Relaxed structures: AuPt on amorphous Al2O3

The learned potential PET-MAD made the oxide and the electrode by melting and quenching. DFT then relaxed the atoms toward forces of 0.1 eV/Å.

A periodic stack of oxide and electrode (Al58Au38O87Pt38), relaxed in r2SCAN:
221
Lattice="10.5 0 0 0 10.5 0 0 0 27.4599" pbc="T T T"
O 7.414 8.406 0.073
Al 9.839 3.283 0.364
O 1.732 5.861 0.509
O 6.823 5.843 0.654
Al 0.094 6.271 0.68
O 1.139 3.137 1.032
O 8.979 1.847 1.103
O 4.308 1.559 1.17
O 3.891 4.399 1.231
O 2.497 9.516 1.288
Al 7.191 1.726 1.392
O 6.402 3.357 1.352
O 9.743 4.837 1.353
O 6.54 0.078 1.528
Al 9.792 0.31 1.542
Al 4.787 10.252 1.507
O 0.142 7.675 1.833
Al 7.158 8.923 1.773
Al 2.646 5.444 1.91
O 5.33 8.497 1.861
Al 4.779 3.088 2.012
O 0.75 0.951 2.231
Al 1.718 8.278 2.324
Al 6.855 5.865 2.433
O 8.852 9.547 2.389
O 2.931 7.072 2.643
O 7.658 7.422 2.707
Al 2.293 0.292 2.841
Al 1.225 2.82 2.77
Al 9.459 4.649 3.088
Al 4.578 7.523 3.135
Al 9.328 7.84 3.145
O 4.049 10.48 3.127
O 7.342 1.851 3.234
O 1.983 4.57 3.317
O 7.741 4.597 3.297
O 5.332 5.939 3.301
O 2.44 1.904 3.659
O 10.243 3.201 3.714
O 5.173 3.287 3.714
O 9.871 6.164 3.734
O 1.469 9.4 3.704
Al 6.977 3.33 4.31
Al 7.81 0.859 4.612
O 4.614 8.462 4.624
O 9.578 0.517 4.747
Al 4.787 10.229 4.71
Al 4.745 4.66 4.792
O 9.741 8.258 4.87
Al 0.216 9.68 4.993
Al 2.212 5.106 5.098
O 6.437 10.486 5.098
Al 9.936 2.233 5.21
O 3.718 6.065 5.285
Al 2.64 2.103 5.408
O 8.187 2.491 5.453
Al 9.969 6.537 5.478
O 3.271 3.718 5.57
O 6.27 4.454 5.649
O 3.556 0.578 5.784
O 0.988 5.895 5.945
O 0.974 2.152 6.015
Al 4.451 7.458 6.073
O 8.661 5.89 6.319
O 1.077 9.842 6.476
O 6.039 7.082 6.639
Al 7.044 5.637 6.77
Al 2.731 10.012 6.99
O 3.513 8.49 7.077
Au 6.991 8.909 7.616
Pt 0.467 0.792 7.921
Au 7.811 3.005 8.432
Pt 8.4 0.407 8.581
Au 5.114 3.225 8.892
Au 5.723 0.486 9.141
Au 4.574 5.898 9.079
Au 1.829 6.051 9.062
Au 2.941 0.672 9.178
Au 2.275 3.329 9.197
Au 9.846 4.984 9.172
Pt 7.203 5.496 9.283
Au 8.854 7.759 9.432
Au 3.255 8.41 9.371
Pt 10.121 2.304 9.732
Pt 6.074 8.063 10.029
Pt 10.38 10.047 10.083
Au 7.005 3.222 11.069
Au 7.722 10.051 11.116
Pt 4.241 2.166 11.248
Au 3.541 4.788 11.346
Pt 4.346 10.036 11.468
Au 1.511 1.296 11.613
Pt 0.719 3.884 11.592
Pt 9.03 5.872 11.62
Pt 1.786 9.09 11.634
Pt 1.23 6.447 11.699
Pt 6.391 6.054 11.79
Pt 4.008 7.383 11.811
Pt 9.788 8.362 12.026
Au 9.116 1.828 12.31
Au 6.315 1.148 13.051
Au 6.17 8.792 13.065
Au 5.411 3.771 13.369
Pt 8.065 4.171 13.465
Au 3.486 1.172 13.68
Au 2.728 3.807 13.714
Pt 3.337 9.016 13.881
Au 8.538 9.925 13.919
Pt 7.98 6.807 13.962
Pt 0.072 3.917 14.1
Pt 2.668 6.481 14.093
Pt 0.097 6.574 14.1
Au 0.604 1.314 14.234
Au 5.3 6.417 14.208
Pt 0.666 9.158 14.245
Au 8.113 2.032 15.3
Au 6.334 10.2 15.611
Au 5.276 2.208 15.784
Pt 2.548 2.347 16.026
Au 6.711 4.68 15.958
Pt 1.422 5.076 16.125
Pt 9.299 5.16 16.142
Pt 3.887 7.741 16.149
Pt 9.364 7.906 16.055
Pt 3.487 10.382 16.142
Au 4.057 4.81 16.205
Pt 6.685 7.572 16.244
Pt 9.91 0.001 16.315
Pt 10.442 2.742 16.703
Pt 1.458 8.755 16.786
Pt 7.954 9.239 17.927
Pt 8.172 3.533 18
Pt 5.271 9.177 18.004
Pt 1.402 0.935 18.212
Pt 2.643 6.428 18.153
Au 0.074 6.549 18.194
Au 6.638 1.168 18.298
Au 2.519 3.665 18.334
Au 7.949 6.277 18.405
Au 5.272 6.442 18.404
Pt 9.246 1.142 18.532
Au 5.468 3.701 18.482
Au 4.015 1.169 18.561
Au 2.734 9.03 19.082
Au 10.412 9.177 19.09
Al 0.905 2.157 20.271
O 1.962 3.565 20.463
O 9.826 2.886 20.572
Al 8.402 4.018 20.847
O 6.952 4.971 20.928
O 9.236 7.92 21.003
O 6.775 9.849 21.001
Al 2.229 5.075 21.249
O 3.592 8.884 21.164
O 1.494 6.736 21.366
O 5.983 7.54 21.385
Al 7.599 8.303 21.388
O 7.752 2.466 21.591
Al 5.641 5.826 21.632
O 0.55 1.048 21.68
O 3.902 5.41 21.711
Al 5.165 9.367 21.722
Al 6.962 0.943 21.765
O 9.645 5.172 21.857
Al 10.265 6.864 21.902
Al 9.435 1.816 22.111
O 5.28 0.963 22.207
Al 2.647 7.868 22.232
O 8.443 0.405 22.766
O 1.556 9.054 22.928
Al 1.433 0.338 23.025
O 1.74 4.623 22.963
O 7.712 8.248 23.198
Al 0.013 4.457 23.261
O 2.759 1.268 23.436
Al 4.335 1.834 23.427
O 9.926 2.818 23.479
O 5.889 5.803 23.486
O 5.208 9.069 23.453
Al 3.357 5.122 23.598
O 4.499 3.602 23.654
O 3.268 7.02 23.673
O 10.437 7.119 23.726
Al 6.285 7.503 24.036
Al 8.32 9.697 24.043
Al 5.981 4.242 24.397
O 7.245 3.024 24.485
Al 0.714 8.657 24.468
O 0.457 10.499 24.499
O 9.588 4.914 24.714
O 5.083 1.193 24.971
Al 9.042 3.186 25.089
Al 9.185 6.608 25.059
O 9.377 8.751 25.146
Al 5.261 9.812 25.09
O 7.011 10.145 25.131
Al 7.061 1.433 25.406
O 3.143 5.335 25.371
O 7.397 6.759 25.396
O 8.832 1.362 25.472
Al 3.502 7.125 25.539
O 5.25 8.03 25.526
O 2.145 8.456 25.801
Al 10.439 0.807 25.992
O 5.656 4.412 26.144
O 0.212 2.705 26.251
O 3.45 2.941 26.556
O 1.692 0.756 26.72
Al 4.659 1.602 26.788
O 8.474 3.784 26.775
Al 3.985 4.773 26.84
O 9.779 6.986 26.774
O 4.31 10.213 26.848
Al 6.22 7.089 26.884
Al 9.024 8.629 26.878
O 6.446 1.755 27.015
Al 1.834 2.492 27.001
Al 2.551 9.763 26.977
O 4.409 6.552 27.102
Al 6.909 4.231 27.367
O 9.924 10.086 27.355

A periodic stack of oxide and electrode (Al58Au38O87Pt38), relaxed in r2SCAN:
221
Lattice="10.5 0 0 0 10.5 0 0 0 28.1834" pbc="T T T"
Al 0.371 0.891 0.023
O 6.068 3.907 0.292
O 3.391 4.699 0.317
Al 2.664 6.424 0.309
O 8.858 4.999 0.437
O 3.953 1.776 0.532
O 6.145 6.386 0.515
Al 5.697 2.217 0.605
Al 3.496 0.009 0.775
Al 2.787 3.087 0.83
O 1.7 10.323 0.804
O 1.011 6.452 1.046
Al 7.189 5.084 1.123
Al 1.031 8.482 1.071
Al 5.597 8.053 1.19
O 9.737 8.704 1.297
O 3.899 7.202 1.506
Al 10.035 5.723 1.573
O 10.231 1.583 1.695
O 4.884 9.877 1.72
O 6.13 1.845 2.247
O 2.312 2.926 2.534
O 8.869 6.67 2.483
O 8.011 10.211 2.499
O 6.593 8.071 2.632
Al 6.251 0.087 2.73
Al 0.525 2.809 2.687
O 0.141 4.529 2.692
O 1.831 8.316 2.701
O 7.312 4.586 2.785
Al 8.464 8.46 2.813
Al 9.24 0.892 3.206
Al 3.191 7.112 3.166
Al 6.607 3.131 3.568
O 2.607 5.496 3.629
Al 8.021 5.95 3.921
O 7.914 1.916 3.986
O 10.453 1.988 4.106
O 4.822 3.427 4.064
Al 3.004 3.69 4.102
Al 0.991 8.81 4.145
O 10.075 9.871 4.131
Al 0.758 5.403 4.272
O 5.925 9.976 4.328
Al 6.089 8.077 4.436
O 4.172 7.841 4.491
O 8.168 7.868 4.531
O 6.322 6.247 4.638
O 9.463 5.359 4.844
O 0.874 7.164 4.877
O 1.402 3.921 5.099
O 2.108 9.678 5.168
O 7.027 3.749 5.365
O 3.273 2.161 5.53
Al 0.356 2.596 5.703
Al 7.878 2.147 5.806
Al 4.913 2.854 5.822
Al 3.357 8.593 5.907
Al 9.98 10.28 6.011
Al 6.315 5.229 6.067
Al 5.903 10.313 6.07
O 8.468 0.531 6.227
Al 2.631 0.644 6.189
O 6.099 1.579 6.228
Al 8.129 7.87 6.344
O 6.51 8.621 6.328
O 0.82 0.999 6.382
O 9.356 3.182 6.47
O 4.154 10.087 6.475
Al 9.235 4.975 6.584
O 9.839 8.564 6.626
O 4.902 4.406 6.692
Al 0.746 7.346 6.729
O 7.792 6.079 6.774
O 2.392 7.762 7.067
O 0.076 5.843 7.323
Au 4.326 3.709 8.749
Au 2.954 1.017 9.006
Au 1.42 3.437 9.216
Au 0.277 0.767 9.334
Au 5.687 1.114 9.332
Au 8.137 10.011 9.362
Au 8.32 4.731 9.545
Pt 0.24 5.92 9.536
Au 2.784 8.68 9.529
Au 8.067 7.373 9.617
Au 5.556 8.835 9.676
Au 8.463 2.114 9.786
Pt 0.018 8.58 9.836
Au 2.938 5.811 9.952
Au 5.654 6.05 9.962
Pt 6.226 3.407 10.74
Pt 3.514 3.006 11.14
Au 3.982 0.21 11.584
Au 0.765 2.409 11.661
Au 1.394 9.996 11.697
Pt 6.668 0.259 11.781
Pt 1.305 7.089 11.803
Au 9.308 0.15 11.93
Au 3.953 7.766 11.946
Au 10.073 4.896 12.04
Pt 7.402 5.437 12.169
Pt 9.256 7.727 12.15
Pt 6.639 8.044 12.155
Pt 8.208 2.78 12.523
Pt 4.827 5.031 12.558
Pt 2.25 4.754 12.806
Pt 5.429 2.301 13.106
Pt 2.776 2.002 13.557
Au 2.753 9.783 14.033
Pt 5.401 9.813 13.976
Pt 8.002 9.648 14.104
Au 10.414 1.798 14.16
Pt 0.099 9.633 14.244
Pt 2.577 7.033 14.322
Pt 5.201 7.013 14.319
Pt 7.875 6.988 14.347
Pt 0.006 6.999 14.35
Pt 7.557 4.336 14.655
Au 10.197 4.345 14.824
Au 7.535 1.658 14.851
Pt 4.944 4.134 15.038
Au 2.254 3.919 15.453
Pt 4.687 1.426 15.571
Pt 1.905 1.169 16.012
Pt 6.926 8.776 16.347
Au 4.309 9.052 16.33
Pt 6.599 6.09 16.52
Pt 1.631 8.962 16.453
Au 9.574 1.087 16.62
Au 3.968 6.238 16.62
Pt 9.215 6.207 16.608
Pt 1.329 6.27 16.576
Pt 9.52 8.882 16.569
Pt 6.535 3.461 17.087
Pt 6.722 0.793 17.186
Au 3.849 3.313 17.815
Au 1.084 2.901 18.046
Au 3.582 0.608 18.193
Pt 0.88 0.143 18.464
Pt 8.172 7.822 18.616
Au 8.808 2.734 18.672
Pt 7.929 5.22 18.709
Pt 0.022 5.285 18.735
Au 3.107 8.403 18.793
Au 5.793 9.002 18.947
Au 2.674 5.56 18.951
Au 0.399 8.003 18.989
Au 5.38 6.309 19.089
Au 8.548 10.486 19.094
Pt 5.969 3.711 19.62
Au 5.903 1.075 19.703
O 3.457 9.285 21.091
O 10.39 3.079 21.259
Al 0.523 7.233 21.345
O 8.694 0.316 21.498
O 0.608 0.069 21.556
O 6.35 7.37 21.565
Al 10.021 1.465 21.686
O 5.951 3.976 21.737
O 1.379 5.719 21.662
Al 4.786 8.32 21.703
O 4.136 6.574 21.975
O 9.426 7.746 22.024
Al 2.087 9.834 21.99
Al 0.594 4.215 22.328
Al 5.694 5.671 22.308
O 1.536 8.188 22.525
Al 9.416 9.553 22.514
Al 2.939 5.459 22.642
Al 7.738 7.493 22.615
O 2.291 3.78 22.856
O 5.127 9.508 23.041
O 6.802 1.362 23.082
Al 5.776 2.869 23.193
O 7.825 9.051 23.412
O 7.049 6.111 23.53
O 2.348 0.235 23.55
O 9.87 1.726 23.558
O 10.259 4.967 23.642
O 4.647 4.694 23.658
O 4.372 1.882 23.904
Al 6.637 10.259 23.896
Al 8.186 1.968 24.073
O 10.332 9.718 24.062
Al 2.978 2.889 24.198
Al 1.908 7.769 24.177
Al 4.009 10.365 24.177
O 7.167 3.436 24.33
O 2.745 6.237 24.271
Al 0.718 0.746 24.519
Al 7.115 5.078 24.953
O 3.067 8.821 25.036
O 1.544 2.234 25.054
Al 10.259 5.813 25.1
Al 4.024 5.394 25.235
O 0.483 7.439 25.174
O 7.913 0.67 25.264
O 5.466 10.21 25.328
O 3.125 3.94 25.736
Al 10.227 9.05 25.7
O 8.599 5.506 25.805
O 5.674 5.226 26.024
O 0.57 0.077 26.305
Al 1.545 3.393 26.362
O 0.431 4.76 26.463
O 8.925 2.796 26.74
Al 3.264 8.352 26.69
O 9.046 8.404 26.721
Al 8.119 1.315 26.867
O 3.813 6.597 26.905
Al 9.259 4.415 27.023
Al 5.796 10.109 27.037
O 4.131 9.656 27.498
O 6.446 1.194 27.565
Al 5.075 5.308 27.73
O 1.986 8.033 27.8
O 1.424 2.55 27.942
O 9.094 0.363 27.957
O 6.732 9.011 28.119
Al 8.579 9.179 28.156

A periodic stack of oxide and electrode (Al58Au38O87Pt38), relaxed in r2SCAN:
221
Lattice="10.5 0 0 0 10.5 0 0 0 27.8227" pbc="T T T"
O 4.704 2.289 0.033
O 10.269 7.222 0.146
O 6.903 3.923 0.181
Al 5.887 8.537 0.263
O 6.033 10.257 0.274
Al 5.205 3.978 0.426
O 0.441 1.558 0.639
O 7.6 8.023 0.694
Al 0.656 3.329 0.84
Al 2.498 5.249 0.882
Al 5.802 1.228 1.069
O 4.405 8.249 1.159
O 0.588 9.436 1.175
Al 7.977 3.487 1.466
O 7.479 1.722 1.707
O 2.274 3.596 1.65
O 9.734 3.85 1.794
O 1.738 6.451 1.926
Al 0.395 7.717 1.871
Al 0.901 0.469 2.01
O 4.875 4.048 2.212
Al 7.773 7.693 2.445
O 4.807 1.428 2.557
O 9.346 6.887 2.595
Al 3.496 2.813 2.688
O 7.624 4.663 2.728
O 6.189 6.914 2.652
O 2.377 0.969 2.8
Al 4.624 7.77 2.793
Al 8.197 0.565 2.863
O 9.971 0.552 3.033
Al 5.97 5.178 3.059
O 7.652 9.366 3.147
Al 9.398 5.147 3.267
Al 3.854 0.282 3.505
O 3.799 6.447 3.592
Al 1.996 6.464 3.725
O 1.057 8.073 3.697
O 4.463 9.165 3.916
O 0.559 5.349 4.104
O 3.044 3.343 4.375
O 8.049 1.228 4.483
Al 9.976 0.754 4.828
O 5.805 5.182 4.777
O 0.013 2.427 4.992
O 8.738 4.754 4.985
O 7.705 7.334 4.955
Al 7.733 9.039 4.975
O 3.935 0.925 5.129
Al 0.397 8.758 5.214
O 9.337 9.625 5.327
Al 1.515 3.24 5.439
O 1.103 10.417 5.403
Al 4.246 5.948 5.48
O 2.435 6.091 5.535
Al 7.326 5.752 5.574
Al 4.058 2.673 5.789
Al 4.845 9.101 5.785
Al 0.736 5.878 5.902
O 6.481 10.013 5.855
Al 7.102 1.301 5.974
Al 9.387 3.459 6.001
O 5.026 7.398 6.128
Al 2.55 0.445 6.271
O 5.774 2.435 6.29
O 0.213 7.459 6.362
O 0.454 4.273 6.548
O 2.452 2.221 6.575
O 4.279 4.413 6.646
O 8.442 2.197 6.786
O 3.456 9.546 6.769
O 7.177 5.016 7.133
Al 5.893 3.908 7.414
Au 3.152 8.04 8.461
Au 0.392 8.358 8.512
Au 5.821 7.504 8.724
Au 1.102 0.596 8.864
Pt 3.841 4.64 8.868
Au 8.97 2.219 9.1
Au 1.126 3.257 9.213
Au 6.22 2.366 9.513
Au 9.227 4.918 9.497
Au 1.443 5.943 9.456
Au 8.469 7.489 9.47
Au 6.036 10.106 9.492
Pt 3.559 2.079 9.604
Pt 8.841 10.084 9.731
Au 6.286 5.136 10.097
Pt 3.322 10.034 10.329
Au 3.79 6.877 10.798
Pt 0.731 9.386 10.911
Pt 3.204 4.213 11.31
Pt 6.408 7.774 11.432
Au 10.037 1.445 11.468
Pt 7.293 0.649 11.672
Au 7.742 3.339 11.679
Au 0.277 4.115 11.731
Pt 2.207 1.591 11.829
Pt 8.363 6.03 11.909
Au 0.55 6.863 11.936
Pt 4.918 2.187 12.03
Pt 8.946 8.903 12.181
Pt 5.065 9.855 12.273
Pt 2.761 8.648 12.617
Au 3.439 6.078 13.425
Pt 0.679 10.326 13.476
Au 8.672 1.268 13.932
Au 6.163 6.512 13.854
Pt 6.993 9.101 13.943
Pt 3.302 0.583 13.974
Pt 0.739 2.478 13.992
Au 3.31 3.4 13.997
Au 6.027 3.837 13.998
Au 8.774 4.236 14.05
Pt 5.989 1.058 14.209
Au 0.868 5.186 14.203
Pt 8.934 7.161 14.224
Pt 1.123 7.841 14.539
Au 3.634 7.79 15.597
Pt 9.725 9.535 15.607
Pt 1.869 10.144 15.959
Pt 10.203 1.583 16.232
Pt 7.815 2.746 16.198
Pt 4.594 10.345 16.158
Pt 7.306 0.013 16.28
Au 5.05 2.61 16.332
Au 2.593 5.2 16.325
Pt 5.303 5.389 16.279
Pt 7.97 5.558 16.341
Au 2.299 2.401 16.417
Au 6.318 7.949 16.365
Pt 10.346 4.242 16.626
Pt 10.163 7.017 16.56
Pt 8.595 8.702 17.953
Pt 0.575 9.344 18.136
Au 3.216 9.318 18.317
Pt 9.152 0.738 18.427
Pt 6.765 4.131 18.364
Au 1.687 6.911 18.421
Au 4.414 6.807 18.499
Au 3.913 1.404 18.642
Au 6.607 1.506 18.569
Au 4.074 4.103 18.575
Au 5.975 9.375 18.721
Au 1.233 1.444 18.798
Pt 1.354 4.249 18.794
Pt 9.35 3.359 18.852
Au 7.07 6.712 18.928
Pt 9.632 6.004 19.055
Al 7.363 3.682 20.705
O 8.874 2.803 20.83
O 3.764 7.433 20.833
O 2.017 4.759 20.852
O 5.383 10.024 20.978
Al 2.352 6.458 21.17
O 0.856 7.396 21.319
Al 9.08 6.426 21.502
O 0.926 2.067 21.553
Al 4.157 8.96 21.601
O 2.6 9.935 21.638
O 6.2 2.61 21.741
O 7.631 5.207 21.657
O 10.292 10.252 21.694
Al 6.281 0.734 21.843
Al 9.66 1.544 21.821
Al 1.049 9.051 21.804
O 7.991 0.517 21.969
O 3.335 2.442 22.019
Al 1.821 3.511 22.009
O 8.428 7.962 21.969
Al 2.219 1.037 22.268
Al 4.771 3.28 22.517
Al 8.811 9.536 22.458
O 4.991 5.024 22.603
O 2.537 6.361 22.986
O 9.913 5.933 23.076
Al 6.721 5.303 23.151
O 4.425 8.419 23.293
O 5.541 0.467 23.444
O 9.701 2.187 23.501
O 0.936 8.65 23.546
Al 4.257 6.54 23.559
Al 0.906 6.873 23.554
O 1.803 3.681 23.796
O 1.6 0.84 23.899
O 6.108 6.646 24.073
O 9.184 9.853 24.188
O 4.769 3.07 24.327
O 7.8 4.457 24.29
Al 0.482 10.061 24.621
Al 8.591 2.881 24.661
Al 4.907 9.546 24.674
Al 5.663 1.606 24.775
Al 0.739 2.389 24.762
Al 9.428 5.428 24.79
Al 3.204 3.903 24.934
O 3.793 5.61 25.143
O 7.424 1.581 25.226
O 0.509 6.283 25.223
O 6.679 9.203 25.252
O 9.93 3.763 25.443
Al 6.818 7.414 25.442
Al 8.102 10.34 25.49
O 4.564 0.602 25.675
O 0.029 1.057 25.793
O 8.464 6.928 25.834
O 3.91 8.508 25.822
O 2.525 2.699 26.034
O 0.954 9.217 26.144
Al 4.061 6.677 26.593
Al 3.47 1.406 26.816
O 5.774 7.177 26.847
Al 0.857 6.368 26.904
Al 2.547 8.955 26.852
O 8.997 9.767 26.939
O 2.416 7.143 27.235
Al 0.292 0.049 27.269
Al 8.881 8.005 27.286
O 2.544 0.106 27.505
O 1.111 4.775 27.648
O 4.039 5.227 27.796

A periodic stack of oxide and electrode (Al58Au38O87Pt38), relaxed in r2SCAN:
221
Lattice="10.5 0 0 0 10.5 0 0 0 28.4633" pbc="T T T"
Al 3.625 1.784 0.226
O 4.549 3.323 0.243
Al 1.949 5.994 0.449
O 5.568 8.07 0.442
O 4.932 0.469 0.507
Al 9.172 5.854 0.51
Al 4.283 9.337 0.621
O 8.553 4.152 0.721
Al 6.201 3.768 0.765
Al 9.581 10.149 0.777
Al 6.628 0.551 0.946
O 7.057 2.235 0.941
O 9.789 1.367 0.966
O 0.308 5.581 1.038
O 8.129 7.003 1.124
O 2.171 7.583 1.207
O 0.934 9.876 1.286
Al 1.123 1.281 1.565
Al 8.823 2.643 1.73
O 5.753 5.35 1.673
Al 6.539 7.066 1.677
O 2.511 5.036 2.039
O 2.941 1.822 2.054
O 3.816 9.416 2.332
O 9.131 9.502 2.312
O 0.235 3.042 2.455
Al 0.814 4.725 2.553
Al 4.179 5.242 2.604
O 6.542 10.357 2.613
Al 2.806 8.027 2.776
O 4.133 6.903 3.216
O 0.783 0.657 3.348
O 8.036 2.516 3.263
O 6.756 7.857 3.3
Al 0.163 9.484 3.295
Al 7.854 9.406 3.548
Al 4.941 10.175 3.499
Al 3.584 2.496 3.555
O 4.497 4.025 3.823
O 4.95 1.391 3.933
O 1.483 8.34 3.892
Al 0.57 2.231 4.028
O 0.118 5.202 4.031
Al 6.77 1.806 4.193
Al 5.385 7.486 4.398
O 2.112 3.011 4.49
O 9.358 8.999 4.553
O 4.832 9.061 4.827
O 7.575 0.35 4.925
O 5.79 6.038 5.298
O 10.08 1.911 5.384
O 6.501 2.989 5.486
O 2.412 6.111 5.529
Al 1.583 7.633 5.621
Al 5.252 4.312 5.659
Al 10.166 5.399 5.672
Al 2.3 4.388 5.769
Al 8.868 0.78 6.04
O 8.531 4.982 6.169
O 10.441 7.088 6.151
Al 9.229 8.371 6.185
O 3.785 3.809 6.456
Al 7.114 6.092 6.535
O 7.673 7.708 6.513
O 0.678 4.173 6.572
O 1.8 9.056 6.639
Al 7.579 3.559 6.766
O 9.633 9.946 6.948
Al 0.04 2.583 7.017
O 8.681 2.256 7.241
O 6.337 4.687 7.296
Au 3.928 9.739 7.438
O 1.064 1.342 7.55
Al 0.832 10.127 7.688
Au 4.053 2.055 7.784
Au 6.865 8.195 8.863
Pt 5.825 0.308 8.973
Au 8.37 1.433 9.476
Au 1.649 8.403 9.657
Au 3.213 6.007 9.845
Au 9.473 8.79 9.766
Pt 3.312 0.459 9.858
Pt 4.443 8.439 9.891
Au 3.014 3.309 9.962
Au 0.553 5.844 9.998
Au 8.424 6.201 9.958
Au 5.772 2.792 10.104
Pt 0.62 0.408 10.335
Au 0.201 3.121 10.265
Au 5.814 5.917 10.56
Pt 7.237 9.898 10.945
Pt 8.098 3.769 11.013
Pt 8.941 1.189 11.987
Pt 2.41 1.623 12.039
Pt 2.959 9.306 11.958
Pt 5.015 0.72 12.153
Pt 1.889 4.508 12.23
Pt 4.606 4.043 12.289
Au 8.488 7.789 12.353
Pt 5.64 8.346 12.351
Pt 9.741 5.186 12.502
Au 0.897 7.371 12.474
Au 3.593 6.66 12.603
Au 0.462 10.059 12.946
Pt 0.267 2.641 13.18
Au 6.813 2.635 13.154
Pt 6.943 5.472 13.168
Pt 7.135 10.237 13.535
Au 3.013 10.49 14.28
Au 3.097 2.969 14.39
Pt 9.085 1.173 14.649
Pt 8.873 3.84 14.701
Au 4.523 5.322 14.847
Pt 9.07 6.423 14.817
Pt 6.551 7.818 14.809
Pt 9.184 8.986 14.801
Au 1.201 5.083 14.886
Au 5.25 1.26 14.963
Au 3.884 7.997 15.131
Au 1.158 7.771 15.23
Pt 0.678 2.53 15.813
Pt 0.798 10.379 15.777
Pt 6.983 5.333 16.049
Pt 7.286 10.236 16.193
Au 7.14 2.596 16.413
Pt 2.938 1.275 16.704
Au 4.499 3.553 16.952
Au 2.618 6.081 17.167
Pt 10.29 6.24 17.224
Pt 7.914 7.807 17.159
Pt 9.514 3.743 17.409
Pt 2.549 9.096 17.363
Pt 9.511 1.028 17.458
Au 5.32 8.663 17.541
Pt 5.414 0.903 17.718
Pt 10.213 8.918 17.702
Pt 5.224 5.947 17.976
Au 1.656 3.621 18.12
Pt 7.872 5.543 18.451
Au 1.286 0.819 18.863
Au 7.751 10.018 18.913
Au 1.391 7.362 19.246
Pt 3.743 2.335 19.33
Au 8.081 2.406 19.25
Au 3.746 10.207 19.619
Au 5.986 3.911 19.803
Pt 3.547 4.998 19.807
Au 4.058 7.604 19.801
O 8.76 5.952 20.255
Au 5.978 1.125 20.443
O 0.305 8.451 21.083
Al 9.464 4.638 21.18
Al 9.536 7.264 21.163
O 10.295 3.072 21.379
O 2.238 4.448 21.359
O 10.466 5.883 21.948
Al 1.47 3.007 22.027
Al 4.722 5.39 21.994
O 8.273 8.169 22.049
O 8.261 0.836 22.145
O 6.273 6.28 22.098
O 1.808 1.353 22.278
Al 8.981 2.359 22.381
O 8.226 4.026 22.361
Al 1.646 5.689 22.602
Al 1.021 8.886 22.583
O 3.408 6.271 22.806
Al 8.557 9.783 22.79
O 2.665 9.421 22.876
Al 7.059 5.058 23.132
Al 6.83 7.671 23.118
Al 3.043 0.738 23.311
O 5.515 4.207 23.275
O 10.241 9.763 23.465
O 1.298 4.067 23.583
O 1.356 7.339 23.568
O 5.155 8.161 23.644
Al 3.363 7.893 23.668
O 3.521 2.459 23.899
O 7.253 9.371 23.941
O 9.537 2.379 24.064
O 7.6 6.351 24.27
O 4.206 0.085 24.506
Al 5.157 2.911 24.501
Al 5.638 9.586 24.602
O 6.652 2.065 24.887
Al 2.658 3.855 24.911
Al 10.402 3.705 24.989
O 10.105 5.48 25.089
Al 10.426 9.771 25.225
Al 8.325 1.792 25.278
O 2.346 5.633 25.334
Al 0.884 6.746 25.301
O 3.083 8.197 25.443
O 10.037 8.009 25.475
Al 8.743 6.681 25.665
O 1.417 0.034 25.796
O 8.931 0.14 25.815
O 4.286 3.846 25.766
O 1.344 3.007 25.853
Al 3.511 9.94 26.187
O 8.995 3.096 26.301
O 5.344 9.336 26.354
Al 3.171 6.707 26.518
O 4.983 6.464 26.624
O 7.614 7.931 26.568
Al 1.81 1.541 26.696
O 3.53 1.179 26.862
Al 8.495 9.369 27.042
Al 5.931 7.838 27.103
O 8.866 5.753 27.229
Al 4.705 4.642 27.273
O 1.447 7.124 27.284
Al 8.196 4.144 27.391
O 6.48 4.35 27.548
O 10.101 9.16 27.826
O 3.222 5.445 27.885
O 3.017 9.268 27.867
O 1.751 1.783 28.424
Al 1.362 8.683 28.381
O 7.83 10.185 28.453
